Relaxed structures from a DFT study of interstitial H near the interface of amorphous HfO2 on amorphous In3GaZn2O8

They can include metastable forms and reference structures, such as a clean host or a free molecule. Learned potentials proposed many of the starting structures, and made any amorphous part.

A periodic cell (Ga10HHf40In30O160Zn20, charge +1), relaxed in HSE06:
261
Lattice="11 0 0 0 11 0 0 0 26.6804" pbc="T T T"
O 4.343 5.782 0.33
In 1.719 9.244 0.275
O 5.047 0.034 0.541
O 3.481 8.289 0.72
Ga 0.83 4.079 0.757
O 10.505 5.393 0.918
In 9.64 1.827 0.96
Zn 5.057 1.893 1.116
O 0.413 7.782 1.121
O 7.029 5.314 1.426
Zn 6.903 7.4 1.425
O 7.429 9.671 1.468
O 8.858 7.359 1.565
In 9.608 9.401 1.794
In 1.893 0.946 1.946
O 0.594 2.593 1.913
O 0.693 10.214 1.902
O 1.938 5.068 1.971
In 4.845 9.524 1.967
In 3.657 6.53 2.108
Zn 7.208 0.42 2.286
O 3.551 2.159 2.437
Zn 5.936 4.141 2.445
In 8.893 5.276 2.351
Ga 0.732 6.461 2.408
O 9.227 0.415 2.482
O 6.438 2.292 2.516
O 9.166 3.215 2.772
O 5.377 7.633 2.758
O 3.105 10.412 2.927
Zn 3.019 3.825 3.276
O 2.115 7.362 3.272
O 4.6 5.044 3.445
O 5.764 10.714 3.548
O 10.487 5.977 3.658
In 1.519 9.254 3.696
Zn 4.208 0.853 3.84
O 10.244 9.104 3.886
Zn 7.76 2.443 3.97
In 10.992 3.362 3.997
O 7.886 5.64 4.238
O 0.645 1.29 4.3
In 9.924 0.126 4.515
In 5.751 6.592 4.658
In 9.216 7.397 4.665
O 1.838 3.989 4.762
O 7.261 8.107 4.879
O 7.995 0.688 4.95
In 6.616 9.948 5.32
O 3.451 1.32 5.497
O 9.788 3.685 5.636
O 7.051 3.107 5.681
O 3.812 6.91 5.676
O 1.826 9.3 5.745
Ga 8.076 4.665 5.847
In 1.511 1.125 6.236
In 2.58 5.269 6.21
O 6.3 5.524 6.346
O 4.721 9.709 6.327
O 10.637 0.021 6.518
Ga 3.33 8.471 6.512
O 9.879 7.915 6.55
Ga 4.236 0.407 6.899
Zn 5.486 3.608 6.856
In 7.599 1.44 6.952
Zn 0.294 9.161 6.967
O 7.41 10.376 7.206
O 5.538 1.582 7.393
O 3.811 4.259 7.484
O 8.793 5.304 7.454
O 1.004 5.508 7.484
In 10.559 3.968 7.644
O 2.72 0.29 7.911
O 0.833 2.244 7.909
Ga 9.134 7.034 7.935
O 9.061 2.313 8.069
Zn 6.348 6.063 8.161
O 2.804 8.104 8.248
In 10.296 0.581 8.538
O 7.523 7.551 8.744
O 6.311 4.102 8.802
O 0.458 9.761 8.862
Zn 1.458 6.716 8.972
In 7.003 9.642 9.071
Zn 2.145 1.918 9.32
O 10.39 7.022 9.289
Zn 5.386 1.325 9.397
In 4.287 4.471 9.52
In 2.596 9.778 9.513
O 5.008 10.386 9.579
O 7.251 1.302 9.714
In 7.996 3.38 9.735
O 9.008 10.04 9.715
O 10.011 4.25 9.775
O 5.256 6.431 9.829
O 3.968 2.467 9.896
O 2.65 5.651 10.25
Ga 10.483 8.8 10.248
O 10.408 1.19 10.492
O 2.315 0.444 10.727
O 1.303 8.029 10.711
Ga 9.785 5.915 10.778
In 6.99 7.063 10.981
In 3.764 7.179 11.124
In 8.488 0.58 11.18
O 1.638 2.961 11.185
O 7.994 5.273 11.167
O 6.647 9.092 11.183
O 9.144 7.67 11.328
In 10.599 3.04 11.5
O 3.552 9.139 11.539
Ga 5.138 10.128 11.532
Zn 0.744 0.374 11.8
O 8.518 2.702 11.772
In 3.517 1.911 11.929
O 4.013 4.046 12.141
In 2.019 4.782 12.102
O 10.784 9.695 12.079
O 5.374 0.879 12.24
O 10.868 5.234 12.16
O 5.395 6.736 12.549
In 1.303 8.324 12.778
Zn 8.029 4.216 12.894
O 8.106 10.799 13.031
O 10.842 1.538 13.107
In 9.108 8.822 13.076
O 2.577 6.593 13.173
Ga 4.977 5.075 13.269
O 2.532 0.988 13.579
O 5.175 9.852 13.673
O 6.388 4.077 13.82
O 10.673 7.503 13.848
O 1.215 3.939 13.971
Zn 5.851 8.047 13.976
O 7.719 7.803 14.117
Hf 6.294 0.43 14.222
Zn 9.457 1.03 14.296
Zn 3.345 10.365 14.326
O 9.186 4.599 14.407
Hf 10.951 5.602 14.358
Hf 1.138 2.079 14.681
O 2.206 8.775 14.658
O 4.313 5.296 15.003
O 5.178 1.931 15.109
Hf 3.128 6.981 15.308
O 8.025 0.502 15.379
O 10.344 2.383 15.603
Zn 8.277 6.742 15.566
O 0.345 10.865 15.555
O 4.88 7.969 15.678
Hf 5.802 3.909 15.794
O 1.472 5.927 15.798
H 10.61 0.051 16.172
O 2.406 2.342 16.234
O 9.995 5.955 16.243
O 5.826 10.757 16.18
O 3.094 10.717 16.285
O 7.464 2.829 16.413
Hf 9.239 3.88 16.431
O 6.957 5.458 16.384
Hf 1.488 9.608 16.81
Hf 4.332 1.201 16.864
O 7.652 7.947 17.07
Hf 5.817 8.93 17.197
Hf 7.792 0.939 17.324
O 4.602 3.389 17.336
O 2.498 7.819 17.252
O 10.817 8.266 17.421
O 0.145 4.088 17.557
Hf 0.626 6.366 17.637
O 9.515 10.703 17.63
Hf 2.045 3.303 17.918
O 8.658 4.67 18.21
O 5.947 1.28 18.32
O 9.245 2.079 18.258
Hf 7.102 6.033 18.352
Hf 9.054 8.821 18.35
O 5.344 7.402 18.452
O 4.511 9.896 18.529
O 7.248 10.055 18.508
O 1.321 10.628 18.522
O 3.369 1.867 18.69
O 2.173 5.184 18.692
O 0.904 2.121 19.112
Hf 10.493 0.573 19.26
O 5.991 4.797 19.285
Hf 10.068 3.682 19.436
Hf 5.25 2.997 19.463
O 10.707 5.877 19.5
O 8.377 7.202 19.497
Hf 3.691 8.151 19.476
O 1.567 7.742 19.787
O 10.029 9.519 19.995
Hf 5.911 10.709 20.034
Hf 2.514 0.682 20.127
O 6.838 2.446 20.514
Hf 1.554 5.791 20.638
O 4.533 1.035 20.738
O 9.845 1.953 20.708
O 8.725 4.505 20.719
O 3.667 6.52 20.655
O 2.744 9.736 20.789
O 5.082 9.027 20.92
O 0.648 0.2 21.02
O 0.505 3.997 21.023
Hf 9.318 6.343 21.149
O 4.322 3.69 21.163
Hf 0.729 9.085 21.209
O 7.334 10.63 21.378
O 2.313 1.939 21.734
O 0.125 6.988 21.872
Hf 7.506 3.493 22.006
Hf 0.328 2.16 22.099
O 8.063 7.608 22.101
Hf 4.408 5.494 22.264
O 6.426 5.212 22.391
O 2.268 5.645 22.536
Hf 3.91 9.158 22.637
Hf 4.17 2.156 22.676
Hf 8.227 9.523 22.669
O 1.974 8.57 22.84
O 10.242 9.402 22.799
O 4.221 0.053 23.139
O 8.873 5.356 23.069
O 6.211 2.364 23.26
O 8.915 2.619 23.279
O 4.801 7.381 23.276
O 0.608 0.688 23.727
O 4.045 4.047 23.652
O 0.44 3.263 23.825
Hf 7.283 6.586 23.807
Hf 1.361 6.869 23.834
O 8.631 10.912 24.246
O 7.298 8.645 24.263
O 3.221 1.834 24.579
Hf 9.726 4.221 24.562
Hf 7.552 1.7 24.677
Hf 10.527 10.253 24.696
O 6.149 0.199 24.95
O 10.947 5.916 24.913
O 3.763 9.215 24.856
O 5.769 5.811 25.001
O 2.823 6.311 25.044
O 0.602 8.512 25.246
Hf 4.14 0.131 25.288
Hf 1.178 1.907 25.271
O 8.039 3.511 25.477
O 8.436 6.239 25.476
Hf 3.85 4.342 25.62
Hf 4.503 7.399 25.6
Hf 7.311 9.896 26.077
O 10.856 0.575 26.197
O 10.596 3.125 26.209
O 9.311 9.155 26.216
O 2.163 3.518 26.289
Zn 6.763 4.686 26.308
O 5.269 3.197 26.414
Hf 10.038 7.116 26.369
O 2.382 0.299 26.515
O 7.965 0.967 26.629
O 6.058 8.308 26.551

A periodic cell (Ga10HHf40In30O160Zn20, charge -1), relaxed in HSE06:
261
Lattice="11 0 0 0 11 0 0 0 26.6804" pbc="T T T"
O 4.341 5.796 0.321
In 1.716 9.251 0.259
O 5.041 0.044 0.53
O 3.477 8.299 0.713
Ga 0.831 4.083 0.752
O 10.509 5.404 0.921
In 9.64 1.832 0.956
Zn 5.071 1.899 1.113
O 0.407 7.794 1.112
O 7.035 5.318 1.426
Zn 6.901 7.405 1.418
O 7.428 9.688 1.466
O 8.854 7.367 1.561
In 9.606 9.408 1.793
In 1.905 0.95 1.924
O 0.603 2.594 1.911
O 0.693 10.224 1.89
O 1.941 5.074 1.962
In 4.85 9.53 1.953
In 3.661 6.538 2.102
Zn 7.215 0.424 2.313
O 3.56 2.161 2.438
Zn 5.946 4.143 2.446
In 8.898 5.284 2.358
Ga 0.731 6.468 2.397
O 9.233 0.423 2.487
O 6.453 2.298 2.518
O 9.175 3.22 2.771
O 5.377 7.638 2.754
O 3.104 10.416 2.916
Zn 3.025 3.83 3.274
O 2.114 7.376 3.251
O 4.607 5.048 3.436
O 5.758 10.716 3.545
O 10.488 5.997 3.654
In 1.513 9.264 3.687
Zn 4.194 0.846 3.856
O 10.239 9.108 3.881
Zn 7.771 2.454 3.988
In 0.001 3.348 4.012
O 7.888 5.633 4.244
O 0.642 1.282 4.317
In 9.919 0.122 4.538
In 5.754 6.589 4.671
In 9.219 7.397 4.68
O 1.844 4.009 4.752
O 7.263 8.113 4.851
O 7.987 0.687 4.952
In 6.608 9.946 5.324
O 3.442 1.309 5.511
O 9.793 3.679 5.637
O 7.057 3.102 5.695
O 3.807 6.906 5.655
O 1.814 9.289 5.731
Ga 8.08 4.663 5.864
In 2.587 5.261 6.235
In 1.502 1.093 6.265
O 4.71 9.707 6.3
O 6.317 5.536 6.364
O 10.624 0.002 6.536
Ga 3.325 8.466 6.501
O 9.889 7.9 6.558
Ga 4.23 0.395 6.924
Zn 5.502 3.602 6.888
In 7.59 1.421 6.982
Zn 0.302 9.145 6.992
O 7.398 10.355 7.207
O 5.533 1.571 7.398
O 3.832 4.271 7.498
O 8.814 5.296 7.455
O 1 5.498 7.487
In 10.559 3.951 7.68
O 2.699 0.245 7.898
O 0.834 2.232 7.916
Ga 9.142 7.026 7.958
O 9.074 2.287 8.063
Zn 6.37 6.048 8.206
O 2.8 8.094 8.224
In 10.274 0.546 8.583
O 7.538 7.542 8.738
O 6.335 4.067 8.8
O 0.445 9.732 8.874
Zn 1.459 6.699 8.992
In 6.996 9.614 9.085
O 10.386 6.998 9.316
Zn 5.4 1.309 9.431
Zn 2.103 1.92 9.364
In 2.587 9.752 9.532
In 4.314 4.451 9.557
O 4.983 10.383 9.561
O 7.273 1.266 9.707
O 9.001 10.025 9.726
In 8.017 3.35 9.758
O 10.016 4.211 9.792
O 3.96 2.446 9.877
O 5.286 6.392 9.857
O 2.659 5.621 10.236
Ga 10.467 8.779 10.289
O 10.398 1.169 10.533
O 2.295 0.428 10.718
O 1.364 7.984 10.672
Ga 9.781 5.884 10.807
In 7.017 7.048 11.109
In 3.771 7.165 11.116
O 6.577 9.039 11.119
In 8.485 0.558 11.241
O 1.62 2.932 11.18
O 7.995 5.245 11.172
O 9.169 7.658 11.385
Ga 5.133 10.12 11.546
In 10.588 2.982 11.617
O 3.547 9.132 11.551
O 8.492 2.686 11.777
Zn 0.757 0.35 11.853
In 3.516 1.906 11.923
O 10.841 9.637 12.038
O 4.031 4.043 12.103
In 2.018 4.762 12.09
O 5.372 0.887 12.199
O 10.849 5.145 12.164
O 5.359 6.735 12.548
In 1.349 8.281 12.756
Zn 8.02 4.189 12.92
O 7.904 10.686 12.959
O 10.793 1.422 13.195
O 2.631 6.569 13.154
In 9.18 8.768 13.235
Ga 4.941 5.085 13.273
O 2.593 0.971 13.55
O 5.202 9.856 13.671
O 6.361 4.087 13.813
O 10.797 7.338 13.791
O 1.258 3.896 13.92
O 7.684 7.515 13.917
Zn 5.877 8.051 13.977
Hf 6.368 0.45 14.162
Zn 3.371 10.359 14.319
O 9.146 4.602 14.437
Hf 10.983 5.488 14.384
Zn 9.826 0.329 14.629
Hf 1.142 1.99 14.713
O 2.222 8.761 14.655
H 9.644 9.598 14.774
O 4.303 5.303 15.014
O 5.201 1.946 15.119
O 8.078 0.707 15.303
Hf 3.132 6.995 15.338
O 0.613 0.05 15.515
Zn 8.259 6.672 15.508
O 10.494 2.544 15.688
O 4.895 7.98 15.671
Hf 5.795 3.918 15.788
O 1.51 5.88 15.837
O 2.482 2.35 16.232
O 5.954 10.782 16.182
O 10.009 5.949 16.254
O 3.204 10.669 16.301
Hf 9.249 3.868 16.449
O 6.914 5.485 16.401
O 7.439 2.882 16.483
Hf 1.432 9.728 16.708
Hf 4.346 1.219 16.841
O 7.657 7.967 17.009
Hf 5.824 8.953 17.184
Hf 7.778 0.948 17.254
O 2.517 7.824 17.276
O 4.62 3.435 17.362
O 10.83 8.301 17.381
O 0.156 4.155 17.637
Hf 0.643 6.405 17.629
O 9.465 10.714 17.628
Hf 2.044 3.329 17.89
O 9.265 2.108 18.225
O 8.65 4.696 18.238
O 5.944 1.289 18.317
Hf 7.086 6.043 18.347
Hf 9.054 8.831 18.3
O 5.336 7.415 18.439
O 4.513 9.908 18.536
O 7.231 10.03 18.525
O 1.321 10.67 18.498
O 3.373 1.901 18.685
O 2.197 5.197 18.723
O 0.916 2.144 19.11
Hf 10.493 0.593 19.197
O 5.999 4.823 19.339
Hf 5.247 3.012 19.438
Hf 10.062 3.701 19.428
Hf 3.646 8.162 19.393
O 10.702 5.914 19.521
O 8.364 7.227 19.481
O 1.534 7.75 19.774
O 10.035 9.52 19.965
Hf 5.913 10.718 20.016
Hf 2.506 0.696 20.088
O 6.834 2.455 20.511
Hf 1.544 5.804 20.626
O 4.527 1.054 20.73
O 9.841 1.958 20.687
O 8.736 4.524 20.75
O 3.651 6.577 20.66
O 2.733 9.741 20.757
O 5.085 9.05 20.914
O 0.642 0.215 20.995
O 0.501 4.007 21.031
Hf 9.312 6.374 21.122
O 4.314 3.704 21.155
Hf 0.716 9.105 21.177
O 7.323 10.662 21.392
O 2.31 1.945 21.721
O 0.111 7.006 21.889
Hf 7.488 3.507 21.987
Hf 0.325 2.167 22.061
O 8.045 7.629 22.094
Hf 4.401 5.508 22.23
O 6.418 5.229 22.392
O 2.267 5.656 22.532
Hf 4.161 2.163 22.648
Hf 3.91 9.163 22.591
Hf 8.214 9.541 22.66
O 1.968 8.585 22.823
O 10.228 9.427 22.787
O 4.214 0.056 23.125
O 8.869 5.391 23.085
O 6.199 2.377 23.261
O 8.896 2.635 23.27
O 4.8 7.392 23.276
O 4.042 4.064 23.639
O 0.606 0.694 23.717
O 0.424 3.263 23.812
Hf 7.277 6.602 23.797
Hf 1.352 6.888 23.809
O 8.623 10.928 24.247
O 7.293 8.662 24.266
Hf 9.722 4.232 24.543
O 3.213 1.843 24.563
Hf 7.545 1.718 24.666
Hf 10.521 10.267 24.679
O 3.754 9.225 24.849
O 6.144 0.212 24.944
O 10.943 5.929 24.909
O 5.767 5.824 25.001
O 2.815 6.328 25.039
O 0.593 8.526 25.236
Hf 4.134 0.139 25.265
Hf 1.171 1.921 25.251
O 8.041 3.525 25.476
O 8.42 6.266 25.487
Hf 3.851 4.358 25.603
Hf 4.496 7.413 25.581
Hf 7.307 9.912 26.073
O 10.852 0.592 26.185
O 10.596 3.14 26.208
O 9.307 9.169 26.215
O 2.163 3.531 26.276
Zn 6.765 4.703 26.302
O 5.265 3.211 26.413
Hf 10.032 7.126 26.36
O 2.38 0.306 26.504
O 7.962 0.982 26.623
O 6.048 8.326 26.555

A periodic cell (Ga10HHf40In30O160Zn20, net moment 1 μB), relaxed in HSE06:
261
Lattice="11 0 0 0 11 0 0 0 26.6804" pbc="T T T"
O 4.33 5.76 0.321
In 1.716 9.241 0.289
O 5.046 0.005 0.531
O 3.479 8.273 0.717
Ga 0.817 4.068 0.753
O 10.487 5.375 0.895
In 9.626 1.814 0.959
Zn 5.052 1.873 1.103
O 0.418 7.752 1.111
O 7.007 5.298 1.424
Zn 6.9 7.396 1.426
O 7.431 9.651 1.464
O 8.857 7.344 1.556
In 9.618 9.383 1.805
O 0.572 2.584 1.895
O 0.702 10.182 1.92
In 1.86 0.933 2.006
O 1.927 5.045 1.98
In 4.831 9.511 1.98
In 3.66 6.504 2.106
Zn 7.215 0.383 2.316
In 8.882 5.264 2.332
O 3.541 2.148 2.42
Ga 0.737 6.452 2.413
O 9.232 0.396 2.481
O 6.416 2.258 2.518
Zn 5.941 4.118 2.473
O 9.146 3.203 2.757
O 5.375 7.615 2.756
O 3.108 10.397 2.962
Zn 3.01 3.8 3.296
O 2.127 7.339 3.28
O 4.588 5.025 3.454
O 5.775 10.681 3.561
O 10.496 5.925 3.653
Zn 4.246 0.864 3.816
In 1.55 9.225 3.767
O 10.268 9.078 3.897
Zn 7.765 2.407 3.957
In 10.969 3.394 3.986
O 7.883 5.625 4.219
O 0.662 1.308 4.273
In 9.959 0.111 4.524
In 5.752 6.574 4.661
In 9.228 7.376 4.673
O 1.838 3.926 4.806
O 8.018 0.657 4.948
O 7.262 8.073 4.909
In 6.637 9.923 5.346
O 3.483 1.365 5.462
O 7.055 3.073 5.659
O 9.78 3.685 5.652
Ga 8.068 4.645 5.826
O 3.849 6.877 5.752
O 1.869 9.164 5.832
In 1.526 1.302 6.219
In 2.593 5.239 6.227
O 6.292 5.463 6.328
O 4.735 9.713 6.361
O 10.702 0.073 6.534
O 9.878 7.96 6.548
Ga 3.398 8.43 6.605
Zn 5.481 3.571 6.829
Ga 4.243 0.432 6.855
In 7.622 1.428 6.938
Zn 0.296 9.2 6.97
O 7.443 10.368 7.23
O 5.561 1.562 7.408
O 8.764 5.348 7.431
O 3.801 4.186 7.491
O 0.986 5.538 7.456
In 10.521 4.003 7.663
O 2.717 0.388 7.857
O 0.831 2.32 7.938
Ga 9.103 7.09 7.919
O 9.053 2.304 8.095
Zn 6.469 6.007 8.132
O 2.988 8.11 8.437
In 10.316 0.589 8.565
O 7.514 7.588 8.746
O 6.354 4.037 8.789
O 0.517 9.758 8.887
Zn 1.347 6.661 8.986
In 7.032 9.695 9.114
O 10.339 7.023 9.277
Zn 5.396 1.302 9.404
Zn 2.11 2.056 9.379
In 2.63 9.975 9.439
In 4.351 4.431 9.511
O 4.924 10.381 9.613
O 5.338 6.366 9.743
O 7.259 1.185 9.758
In 8.008 3.324 9.763
O 10.002 4.254 9.79
O 9.067 10.039 9.754
O 3.989 2.454 9.92
O 2.691 5.629 10.162
Ga 10.504 8.784 10.266
O 10.423 1.221 10.52
In 3.74 7.388 10.498
O 1.25 7.866 10.7
O 2.308 0.521 10.752
Ga 9.76 5.921 10.786
In 6.966 7.065 11.025
O 1.632 3.011 11.196
O 7.983 5.279 11.189
O 6.594 9.093 11.153
In 8.531 0.569 11.257
O 9.139 7.681 11.34
O 3.469 9.106 11.542
In 10.598 3.066 11.572
Ga 5.085 10.11 11.578
Zn 0.742 0.392 11.822
O 8.51 2.7 11.78
In 3.548 1.942 11.958
In 2.052 4.864 12.034
O 4.015 4.06 12.137
O 10.862 9.675 12.097
O 10.871 5.254 12.153
O 5.384 0.874 12.257
O 5.301 6.786 12.474
In 1.405 8.286 12.717
Zn 8.072 4.233 12.921
In 9.13 8.792 13.102
O 8.116 10.725 13.07
O 10.825 1.512 13.167
Ga 4.983 5.137 13.219
O 2.272 6.47 13.409
O 2.57 1.001 13.598
O 5.162 9.836 13.643
O 6.4 4.141 13.789
O 1.243 3.954 13.929
O 10.696 7.569 13.89
Zn 5.812 8.01 13.944
O 7.691 7.739 14.076
Hf 6.313 0.405 14.22
O 9.296 4.571 14.393
Hf 0.054 5.668 14.353
Zn 3.37 10.366 14.379
H 0.546 10.143 14.517
Zn 9.65 0.819 14.59
Hf 1.189 2.156 14.635
O 2.224 8.784 14.646
O 4.322 5.313 14.974
O 5.212 1.94 15.088
Hf 3.096 6.955 15.329
O 0.261 10.621 15.301
O 8.006 0.457 15.428
Zn 8.286 6.746 15.561
O 10.457 2.34 15.69
O 4.853 7.967 15.663
Hf 5.822 3.922 15.754
O 1.503 5.855 15.913
O 5.733 10.731 16.135
O 2.432 2.402 16.222
O 10.017 5.975 16.227
O 2.993 10.779 16.305
O 7.51 2.843 16.369
Hf 9.297 3.874 16.402
O 6.942 5.478 16.369
Hf 4.313 1.231 16.834
Hf 1.406 9.616 16.822
O 7.635 7.951 17.064
Hf 5.789 8.922 17.18
Hf 7.793 0.963 17.345
O 4.647 3.391 17.317
O 2.447 7.874 17.263
O 10.774 8.273 17.442
O 0.125 4.105 17.591
Hf 0.595 6.383 17.676
O 9.476 10.711 17.689
Hf 2.014 3.32 17.918
O 8.655 4.679 18.173
O 5.93 1.281 18.297
O 9.232 2.096 18.273
Hf 7.095 6.026 18.337
O 5.304 7.395 18.432
Hf 9.011 8.836 18.365
O 4.483 9.891 18.52
O 7.202 10.051 18.495
O 1.275 10.642 18.518
O 3.353 1.89 18.677
O 2.162 5.182 18.724
O 0.889 2.126 19.119
Hf 10.467 0.579 19.27
O 5.982 4.804 19.289
Hf 5.238 3.003 19.445
Hf 10.04 3.69 19.442
O 10.68 5.875 19.52
O 8.348 7.2 19.5
Hf 3.661 8.153 19.459
O 1.532 7.734 19.781
O 10.003 9.508 20.018
Hf 5.881 10.701 20.021
Hf 2.493 0.694 20.114
O 6.823 2.441 20.5
O 4.51 1.036 20.723
O 9.821 1.96 20.721
O 8.682 4.516 20.7
Hf 1.534 5.789 20.655
O 3.643 6.536 20.665
O 2.718 9.739 20.771
O 5.059 9.023 20.908
O 0.631 0.201 21.023
O 0.476 4 21.035
O 4.31 3.689 21.153
Hf 9.297 6.344 21.155
Hf 0.707 9.086 21.209
O 7.31 10.618 21.364
O 2.297 1.942 21.726
O 0.108 6.986 21.881
Hf 7.49 3.485 21.998
Hf 0.311 2.158 22.105
O 8.043 7.608 22.101
Hf 4.398 5.49 22.255
O 6.414 5.204 22.39
O 2.257 5.639 22.543
Hf 3.898 9.149 22.629
Hf 4.155 2.151 22.667
Hf 8.215 9.524 22.663
O 1.964 8.567 22.832
O 10.23 9.395 22.802
O 4.202 0.045 23.128
O 8.859 5.349 23.06
O 6.196 2.354 23.245
O 8.899 2.616 23.275
O 4.798 7.375 23.27
O 4.034 4.041 23.639
O 0.593 0.682 23.73
O 0.429 3.256 23.824
Hf 7.269 6.583 23.808
Hf 1.35 6.87 23.838
O 8.621 10.913 24.236
O 7.288 8.645 24.256
O 3.21 1.83 24.571
Hf 9.714 4.214 24.561
Hf 7.536 1.694 24.675
Hf 10.513 10.242 24.701
O 3.76 9.204 24.847
O 6.135 0.192 24.939
O 10.935 5.91 24.902
O 5.756 5.8 24.996
O 2.814 6.305 25.04
O 0.597 8.504 25.246
Hf 4.124 0.122 25.284
Hf 1.167 1.89 25.281
O 8.02 3.509 25.468
O 8.428 6.234 25.465
Hf 3.838 4.325 25.609
Hf 4.493 7.389 25.601
Hf 7.297 9.89 26.079
O 10.846 0.555 26.201
O 10.578 3.105 26.194
O 9.298 9.143 26.206
O 2.144 3.52 26.273
Zn 6.739 4.67 26.31
O 5.257 3.167 26.386
Hf 10.032 7.109 26.363
O 2.375 0.293 26.512
O 6.059 8.286 26.538
O 7.954 0.957 26.616
